Relaxed structures: Fm-3m CaF2(111) on I4/m Ga2Te5(100)

4 cells of CaF2(111) on 1 of Ga2Te5(100), with [1-21] along [001]; the film is strained by +4.5% and +3.2% in the plane and −3.5% along its normal. The learned potential PET-MAD placed the film on the substrate, for up to three pairs of terminations. DFT then relaxed up to 6 Å on each side of the interface, with the rest of the substrate held and the rest of the film rigid, and the same atoms of each slab alone.

The interface (24 Ca, 48 F, 12 Ga and 30 Te atoms), relaxed in r2SCAN+rVV10:
114
Lattice="6.8613 0 0 0 8.0161 0 0 0 56" pbc="T T F"
Te 6.859 6.47 7.015
Te 3.429 1.285 7.096
Ga 1.668 7.83 8.421
Ga 5.191 7.83 8.423
Te 3.432 3.82 8.699
Te 6.86 1.382 9.808
Te 3.429 6.614 10.019
Te 0 5.334 10.97
Te 3.429 2.45 11.111
Te 0 0 12.458
Ga 1.715 4.008 12.458
Ga 5.146 4.008 12.458
Te 3.431 5.493 13.822
Te 0 2.644 13.943
Te 3.431 1.364 14.981
Te 0 6.531 15.102
Ga 1.715 0 16.466
Ga 5.146 0 16.466
Te 3.431 4.008 16.466
Te 0 1.485 17.83
Te 3.431 6.652 17.951
Te 0 5.372 18.989
Te 3.431 2.523 19.11
Te 0 0 20.474
Ga 1.715 4.008 20.474
Ga 5.146 4.008 20.474
Te 3.431 5.493 21.838
Te 0 2.644 21.959
Te 3.431 1.364 22.997
Te 0 6.531 23.119
Ga 1.715 0 24.482
Ga 5.146 0 24.482
Te 3.431 4.008 24.482
Te 6.86 1.531 25.859
Te 3.429 6.683 25.971
Te 6.849 5.407 26.893
Te 3.426 2.608 27.125
Te 6.857 0.161 28.263
Ga 1.753 4.187 28.491
Ga 5.081 4.202 28.5
Te 6.847 2.715 29.802
Te 3.399 5.636 29.838
F 1.253 0.695 32.398
F 4.635 2.714 32.44
F 1.182 4.764 32.45
F 4.739 6.826 32.446
Ca 3.5 4.724 33.139
Ca 3.521 0.737 33.156
Ca 0.067 2.747 33.19
Ca 0.1 6.761 33.174
F 5.836 0.768 33.905
F 2.345 2.738 33.875
F 5.771 4.738 33.882
F 2.401 6.74 33.875
F 3.508 0.743 35.431
F 3.495 4.737 35.435
F 0.08 6.747 35.44
F 0.073 2.759 35.464
Ca 5.792 0.743 36.176
Ca 2.36 2.746 36.169
Ca 5.784 4.75 36.169
Ca 2.366 6.746 36.166
F 1.219 0.738 36.882
F 4.643 2.743 36.887
F 1.218 4.754 36.888
F 4.647 6.752 36.882
F 5.781 0.741 38.469
F 2.35 2.745 38.469
F 5.781 4.749 38.469
F 2.35 6.753 38.469
Ca 1.207 0.741 39.188
Ca 4.637 2.745 39.188
Ca 1.207 4.749 39.188
Ca 4.637 6.753 39.188
F 3.494 0.739 39.906
F 0.063 2.743 39.906
F 3.494 4.747 39.906
F 0.063 6.751 39.906
F 1.207 0.741 41.492
F 4.638 2.745 41.492
F 1.207 4.749 41.492
F 4.638 6.753 41.492
Ca 3.494 0.741 42.21
Ca 0.063 2.745 42.21
Ca 3.494 4.749 42.21
Ca 0.063 6.753 42.21
F 5.781 0.739 42.928
F 2.35 2.743 42.928
F 5.781 4.747 42.928
F 2.35 6.751 42.928
F 3.486 0.738 44.516
F 0.055 2.742 44.516
F 3.486 4.746 44.516
F 0.055 6.75 44.516
Ca 5.768 0.739 45.237
Ca 2.338 2.743 45.237
Ca 5.768 4.747 45.237
Ca 2.338 6.751 45.237
F 1.197 0.737 45.964
F 4.628 2.741 45.964
F 1.197 4.745 45.964
F 4.628 6.749 45.964
F 5.763 0.737 47.519
F 2.332 2.741 47.519
F 5.763 4.745 47.519
F 2.332 6.749 47.519
Ca 1.187 0.734 48.252
Ca 4.617 2.738 48.252
Ca 1.187 4.742 48.252
Ca 4.617 6.746 48.252
F 3.47 0.736 48.992
F 0.039 2.74 48.992
F 3.47 4.744 48.992
F 0.039 6.748 48.992

The strained slab of Fm-3m CaF2(111) alone (24 Ca and 48 F atoms), relaxed in r2SCAN+rVV10:
72
Lattice="6.8613 0 0 0 8.0161 0 0 0 30.24" pbc="T T F"
F 1.235 0.744 6.828
F 4.663 2.749 6.83
F 1.236 4.752 6.827
F 4.663 6.758 6.83
Ca 3.511 0.743 7.568
Ca 0.08 2.745 7.569
Ca 3.51 4.752 7.568
Ca 0.083 6.753 7.569
F 5.802 0.741 8.301
F 2.366 2.744 8.302
F 5.805 4.75 8.3
F 2.369 6.754 8.302
F 3.5 0.742 9.855
F 0.069 2.745 9.857
F 3.503 4.752 9.855
F 0.069 6.754 9.857
Ca 5.784 0.742 10.582
Ca 2.352 2.746 10.582
Ca 5.785 4.75 10.581
Ca 2.354 6.754 10.582
F 1.211 0.742 11.302
F 4.64 2.746 11.303
F 1.212 4.749 11.301
F 4.638 6.753 11.302
F 5.775 0.742 12.889
F 2.344 2.746 12.889
F 5.775 4.75 12.889
F 2.344 6.754 12.889
Ca 1.201 0.742 13.608
Ca 4.631 2.746 13.608
Ca 1.201 4.75 13.608
Ca 4.631 6.754 13.608
F 3.487 0.741 14.326
F 0.057 2.744 14.326
F 3.487 4.748 14.326
F 0.057 6.753 14.326
F 1.201 0.742 15.912
F 4.631 2.746 15.912
F 1.201 4.75 15.912
F 4.631 6.754 15.912
Ca 3.488 0.742 16.63
Ca 0.057 2.746 16.63
Ca 3.488 4.75 16.63
Ca 0.057 6.754 16.63
F 5.775 0.741 17.349
F 2.344 2.744 17.349
F 5.775 4.748 17.349
F 2.344 6.753 17.349
F 3.48 0.739 18.936
F 0.049 2.743 18.936
F 3.48 4.747 18.936
F 0.049 6.751 18.936
Ca 5.762 0.74 19.658
Ca 2.331 2.744 19.658
Ca 5.762 4.748 19.658
Ca 2.331 6.752 19.658
F 1.191 0.738 20.384
F 4.621 2.742 20.384
F 1.191 4.746 20.384
F 4.621 6.75 20.384
F 5.756 0.738 21.939
F 2.326 2.742 21.939
F 5.756 4.746 21.939
F 2.326 6.75 21.939
Ca 1.181 0.736 22.672
Ca 4.611 2.74 22.672
Ca 1.181 4.744 22.672
Ca 4.611 6.748 22.672
F 3.463 0.738 23.413
F 0.033 2.742 23.413
F 3.463 4.746 23.413
F 0.033 6.75 23.413
